Relaxed crystal structures

CuN3 (Cmcm), relaxed in r2SCAN+rVV10:
{"group": "Cmcm", "cell": {"a": 3.292, "b": 10.584, "c": 5.37}, "sites": [["Cu", "4c", 0, 0.0223, 0.25], ["N", "4c", 0, 0.1977, 0.25], ["N", "4c", 0, 0.3067, 0.25], ["N", "4c", 0, 0.42, 0.25]]}

NaN3 (Cmce), relaxed in r2SCAN+rVV10:
{"group": "Cmce", "cell": {"a": 5.834, "b": 6.173, "c": 6.253}, "sites": [["Na", "4a", 0, 0, 0], ["N", "4b", 0, 0.5, 0], ["N", "8f", 0, 0.3643, 0.132]]}

CaSn2N2 (P-3m1), relaxed in r2SCAN+rVV10:
{"group": "P-3m1", "cell": {"a": 3.343, "c": 9.152}, "sites": [["Ca", "1a", 0, 0, 0], ["N", "2d", "1/3", "2/3", 0.1668], ["Sn", "2d", "2/3", "1/3", 0.302]]}

BaSn2N2 (P-3m1), relaxed in r2SCAN+rVV10:
{"group": "P-3m1", "cell": {"a": 3.5, "c": 9.559}, "sites": [["Ba", "1a", 0, 0, 0], ["N", "2d", "1/3", "2/3", 0.1961], ["Sn", "2d", "2/3", "1/3", 0.3202]]}

BaB4N4Te (P21/m), relaxed in r2SCAN+rVV10:
{"group": "P2_1/m", "cell": {"a": 4.366, "b": 5.013, "c": 14.21, "beta": 103.43}, "sites": [["Ba", "2e", 0.3459, 0.25, 0.1266], ["Te", "2e", 0.844, 0.75, 0.1238], ["B", "2e", 0.7434, 0.25, 0.3809], ["B", "2e", 0.744, 0.75, 0.3807], ["B", "4f", 0.2428, -0.001, 0.3816], ["N", "2e", 0.0757, 0.25, 0.3802], ["N", "2e", 0.08, 0.75, 0.3864], ["N", "4f", 0.5748, 0.0002, 0.3793]]}

SrB4N4Te (P21/m), relaxed in r2SCAN+rVV10:
{"group": "P2_1/m", "cell": {"a": 4.346, "b": 4.977, "c": 14.222, "beta": 104.21}, "sites": [["Sr", "2e", 0.3421, 0.25, 0.1147], ["Te", "2e", 0.8495, 0.75, 0.1236], ["B", "2e", 0.7373, 0.25, 0.3804], ["B", "2e", 0.7381, 0.75, 0.3806], ["B", "4f", 0.2371, -0.0007, 0.3811], ["N", "2e", 0.0697, 0.25, 0.38], ["N", "2e", 0.074, 0.75, 0.3858], ["N", "4f", 0.5687, 0.0001, 0.379]]}
